Relaxed surfaces of TlAg47S24 (P2/m)

Miller indices refer to the conventional cell with roughly a = 10.0 Å, b = 14.3 Å, c = 10.5 Å, beta = 94.2°. A slab's termination, or an adsorbate's site, needn't be the most stable one. Unless it was free, the lattice is the bulk crystal's, which may come from another functional.

A (101) slab (94 Ag, 48 S and 2 Tl atoms), relaxed in r2SCAN with the first 60 atoms held:
144
Lattice="14.2426 0 0 0 14.9861 0 0 0 28.1966" pbc="T T F"
Ag 2.332 10.081 11.385
Ag 11.911 10.081 11.385
Ag 7.121 2.313 11.486
Ag 2.349 2.101 11.621
Ag 11.893 2.101 11.621
Ag 7.121 9.866 11.572
Ag 0 3.936 12.158
Ag 0 0.375 12.304
Ag 4.77 0.375 12.304
Ag 9.473 0.375 12.304
Ag 4.748 4.12 12.275
Ag 9.494 4.12 12.275
Tl 0 7.868 12.304
Ag 4.721 7.868 12.304
Ag 9.522 7.868 12.304
Ag 4.748 11.617 12.334
Ag 9.494 11.617 12.334
Ag 0 11.801 12.451
Ag 7.121 5.87 13.036
Ag 2.349 13.635 12.988
Ag 11.893 13.635 12.988
Ag 7.121 13.424 13.122
Ag 2.332 5.656 13.224
Ag 11.911 5.656 13.224
S 4.742 5.978 13.813
S 9.501 5.978 13.813
S 4.728 13.471 13.858
S 9.515 13.471 13.858
S 0 13.623 14
S 0 5.392 14.061
S 2.348 9.631 14.136
S 11.894 9.631 14.136
S 7.121 2.096 14.203
S 2.418 1.975 14.298
S 11.825 1.975 14.298
S 7.121 9.557 14.255
Ag 0 2.6 14.821
Ag 4.786 2.078 15.024
Ag 9.457 2.078 15.024
Ag 4.722 9.542 15.003
Ag 9.521 9.542 15.003
Ag 0 9.94 14.975
Ag 7.121 0.197 15.746
Ag 2.325 7.739 15.673
Ag 11.917 7.739 15.673
Ag 2.558 3.934 15.772
Ag 7.121 3.934 15.772
Ag 11.685 3.934 15.772
Ag 7.121 7.671 15.799
Ag 2.45 11.427 15.772
Ag 7.121 11.427 15.772
Ag 11.793 11.427 15.772
Ag 2.325 0.129 15.872
Ag 11.917 0.129 15.872
Ag 4.786 5.791 16.52
Ag 9.457 5.791 16.52
Ag 4.722 13.312 16.542
Ag 9.521 13.312 16.542
Ag 0 12.914 16.569
Ag 0 5.268 16.724
S 2.384 2.639 7.202
S 11.858 2.639 7.202
S 2.399 9.966 7.208
S 11.844 9.966 7.208
S 7.121 2.449 7.289
S 7.121 9.982 7.269
Ag 0 2.746 7.845
Ag 0 10.077 7.764
Ag 4.744 2.58 7.976
Ag 9.499 2.58 7.976
Ag 4.754 9.997 7.992
Ag 9.488 9.997 7.992
Ag 2.373 0.804 8.75
Ag 11.87 0.804 8.75
Ag 2.475 11.846 8.693
Ag 11.768 11.846 8.693
Ag 7.121 4.278 8.824
Ag 2.44 4.403 8.788
Ag 11.803 4.403 8.788
Ag 2.339 8.205 8.827
Ag 7.121 8.168 8.826
Ag 11.904 8.205 8.827
Ag 7.121 0.647 8.864
Ag 7.121 11.766 8.853
Ag 0 5.547 9.645
Ag 0 12.952 9.731
Ag 4.744 13.412 9.824
Ag 9.498 13.412 9.824
Ag 4.71 5.988 9.863
Ag 9.532 5.988 9.863
S 2.363 13.81 10.117
S 11.88 13.81 10.117
S 7.121 6.22 10.233
S 2.304 6.292 10.292
S 11.938 6.292 10.292
S 7.121 13.692 10.297
S 0 2.112 10.621
S 0 10.356 10.555
S 4.728 2.262 10.773
S 9.514 2.262 10.773
S 4.737 9.756 10.811
S 9.505 9.756 10.811
S 2.413 5.889 17.225
S 11.829 5.889 17.225
S 7.121 5.772 17.321
S 7.121 13.296 17.287
S 2.334 13.218 17.401
S 11.908 13.218 17.401
S 0 2.276 17.559
S 0 9.155 17.666
S 4.767 9.271 17.777
S 9.475 9.271 17.777
S 4.748 1.77 17.906
S 9.495 1.77 17.906
Ag 2.353 2.201 18.176
Ag 11.89 2.201 18.176
Ag 2.374 9.521 18.239
Ag 11.869 9.521 18.239
Ag 7.121 2.316 18.321
Ag 7.121 9.767 18.306
Ag 0 7.312 19.221
Ag 4.737 7.337 19.221
Ag 9.506 7.337 19.221
Ag 4.708 11.192 19.211
Ag 9.534 11.192 19.211
Ag 4.714 3.725 19.311
Ag 9.528 3.725 19.311
Ag 0 3.907 19.299
Ag 4.696 14.771 19.254
Ag 9.546 14.771 19.254
Ag 0 10.728 19.459
Tl 0 14.536 19.467
Ag 7.121 5.496 20.142
Ag 2.36 5.601 20.095
Ag 11.883 5.601 20.095
Ag 7.121 12.745 20.087
Ag 2.32 12.388 20.51
Ag 11.923 12.388 20.51
S 4.74 5.56 20.826
S 9.502 5.56 20.826
S 4.709 12.955 20.802
S 9.533 12.955 20.802
S 0 5.635 20.93
S 0 12.187 21.291

A (010) slab (47 Ag, 24 S and 1 Tl atoms), relaxed in r2SCAN with the first 24 atoms held:
72
Lattice="9.9382 0 0 -0.7949 10.4586 0 0 0 26.3069" pbc="T T F"
Ag -0.397 5.229 11.764
Ag 4.969 0 11.871
S 2.035 4.918 11.904
S 7.109 5.541 11.904
S 2.541 0.081 11.973
Ag 8.995 2.203 11.99
Ag 2.258 2.503 11.996
Ag 5.331 3.535 11.972
Ag 3.812 6.923 11.972
Ag 6.885 7.956 11.996
Ag 0.148 8.256 11.99
S 6.602 10.377 11.973
Tl 0 0 14.321
Ag 3.348 0.467 14.321
Ag 7.019 2.639 14.321
S 4.634 2.802 14.321
S 9.39 2.986 14.321
Ag 1.222 4.98 14.321
Ag 4.572 5.229 14.321
Ag 7.921 5.479 14.321
S -0.247 7.472 14.321
S 4.51 7.657 14.321
Ag 2.124 7.819 14.321
Ag 5.795 9.991 14.321
S 1.932 5.019 6.834
S 7.212 5.44 6.834
S 2.669 0.41 6.868
S 6.475 10.048 6.868
Ag 4.969 0 7.196
Ag 2.388 2.731 7.195
Ag -0.397 5.229 7.174
Ag 6.756 7.728 7.195
Ag 5.713 3.854 7.761
Ag 3.43 6.604 7.761
Ag 8.768 1.039 7.975
Ag 0.375 9.42 7.975
Ag 3.031 0.627 9.449
Ag 1.581 4.738 9.369
Ag 7.562 5.72 9.369
Ag 6.113 9.832 9.449
S 9.716 2.507 9.639
S -0.573 7.951 9.639
S 4.767 2.677 9.676
S 4.376 7.782 9.676
Ag 7.232 2.612 9.785
Ag 1.911 7.847 9.785
Ag 4.572 5.229 9.882
Ag 0 0 10.33
Ag 2.062 2.595 15.854
Ag 7.081 7.863 15.854
Ag 4.969 0 16.645
S 2.449 0.05 16.571
S 6.695 10.408 16.571
S 2.14 5.088 16.681
Ag -0.397 5.229 16.737
S 7.003 5.37 16.681
Ag 9.041 2.258 16.791
Ag 0.102 8.201 16.791
Ag 5.173 3.339 16.856
Ag 3.97 7.12 16.856
Ag 3.283 1.562 18.251
Ag 5.86 8.896 18.251
Ag 1.196 3.64 18.381
Ag 7.948 6.819 18.381
Ag 0 0 19.028
Ag 7.106 2.592 19.024
Ag 2.038 7.866 19.024
Ag 4.572 5.229 19.147
S 9.439 2.279 19.333
S -0.296 8.18 19.333
S 4.8 2.902 19.451
S 4.344 7.557 19.451

A (001) slab (94 Ag, 48 S and 2 Tl atoms), relaxed in r2SCAN with the first 78 atoms held:
144
Lattice="9.9382 0 0 0 14.2426 0 0 0 34.1629" pbc="T T F"
Ag 5.388 7.121 11.256
Ag 5.331 2.349 11.5
Ag 5.331 11.893 11.5
Ag 1.454 4.786 12.434
Ag 1.454 9.457 12.434
Ag 1.222 0 12.944
S 2.035 2.418 12.882
S 2.035 11.825 12.882
S 2.014 7.121 13.035
Ag 4.572 0 13.194
Ag 9.541 2.558 13.194
Ag 4.572 4.77 13.194
Ag 9.541 7.121 13.194
Ag 4.572 9.473 13.194
Ag 9.541 11.685 13.194
Ag 7.921 0 13.443
S 7.129 7.121 13.352
S 7.109 2.418 13.505
S 7.109 11.825 13.505
Ag 7.689 4.786 13.954
Ag 7.689 9.457 13.954
Ag 3.812 2.349 14.888
Ag 3.812 11.893 14.888
Ag 3.755 7.121 15.132
S 9.691 0 15.437
S 4.51 0 15.621
S 4.303 4.728 15.626
S 4.303 9.515 15.626
Ag 2.124 0 15.784
Ag 1.91 4.748 15.828
Ag 6.846 7.121 15.782
Ag 1.91 9.494 15.828
Ag 6.885 2.325 15.92
Ag 6.885 11.917 15.92
S 9.445 4.742 16.023
S 9.445 9.501 16.023
Ag 0.148 2.332 16.22
Ag 0.148 11.911 16.22
Ag 0.125 7.121 16.504
Ag 6.061 4.722 17.659
Ag 6.061 9.521 17.659
Ag 5.795 0 17.956
S 6.573 7.121 18.204
S 6.602 2.348 18.342
S 6.602 11.894 18.342
Tl 9.143 0 18.423
Ag 4.174 2.45 18.423
Ag 9.143 4.721 18.423
Ag 4.174 7.121 18.423
Ag 9.143 9.522 18.423
Ag 4.174 11.793 18.423
S 1.746 2.348 18.504
S 1.746 11.894 18.504
S 1.776 7.121 18.642
Ag 2.553 0 18.89
Ag 2.287 4.722 19.187
Ag 2.287 9.521 19.187
Ag 8.223 7.121 20.342
Ag 8.2 2.332 20.626
Ag 8.2 11.911 20.626
S 8.842 4.742 20.823
S 8.842 9.501 20.823
Ag 1.463 2.325 20.926
Ag 1.463 11.917 20.926
Ag 6.438 4.748 21.018
Ag 6.438 9.494 21.018
Ag 6.224 0 21.062
Ag 1.503 7.121 21.063
S 3.839 0 21.225
S 4.046 4.728 21.22
S 4.046 9.515 21.22
S 8.595 0 21.409
Ag 4.594 7.121 21.714
Ag 4.536 2.349 21.958
Ag 4.536 11.893 21.958
Ag 0.659 4.786 22.892
Ag 0.659 9.457 22.892
Ag 0.427 0 23.403
S 7.215 7.121 7.138
Tl 0.004 0 7.711
Ag 6.822 4.775 7.723
Ag 4.915 7.121 7.718
Ag 6.822 9.467 7.723
Ag 6.693 0 7.782
S 2.547 2.344 7.948
S 7.344 2.37 7.917
S 2.547 11.898 7.948
S 7.344 11.873 7.917
Ag 4.968 2.411 8.095
S 2.54 7.121 8.138
Ag 4.968 11.832 8.095
Ag 3.453 4.813 8.521
Ag 3.453 9.43 8.521
Ag 3.145 0 8.708
Ag 0.83 3.851 8.833
Ag 0.83 10.391 8.833
Ag 8.508 7.121 9.299
Ag 8.717 2.415 10.209
Ag 8.717 11.827 10.209
Ag 2.443 2.236 10.479
S 9.517 5.007 10.49
S 9.517 9.236 10.49
Ag 2.443 12.007 10.479
S 9.608 0 10.637
Ag 2.343 7.121 10.573
Ag 7.191 0 10.665
Ag 7.156 4.81 10.678
Ag 7.156 9.432 10.678
S 4.771 0 10.779
S 4.774 4.712 10.789
S 4.774 9.531 10.789
S 1.214 2.378 23.323
S 1.214 11.865 23.323
S 1.398 7.121 23.474
Ag 8.754 2.642 23.636
S 6.556 7.121 23.569
Ag 8.946 7.121 23.56
Ag 8.754 11.6 23.636
Ag 3.364 0 23.719
Ag 3.718 4.835 23.683
Ag 3.718 9.407 23.683
S 6.386 2.897 23.794
S 6.386 11.346 23.794
Ag 7.472 0 23.882
Ag 7.36 5.091 24.924
Ag 7.36 9.152 24.924
Ag 5.314 1.45 25.294
Ag 2.734 2.551 25.345
Ag 4.835 7.121 25.278
Ag 2.734 11.691 25.345
Ag 5.314 12.793 25.294
Ag 1.396 0 26.121
S 8.935 0 26.107
S 3.467 4.861 26.15
Ag 2.226 7.121 26.091
S 3.467 9.382 26.15
S 3.779 0 26.487
Ag 9.119 2.382 26.546
Ag 1.069 4.664 26.479
Ag 1.069 9.579 26.479
Ag 9.119 11.86 26.546
Ag 9.153 7.121 26.558
S 8.693 4.723 27.019
S 8.693 9.52 27.019
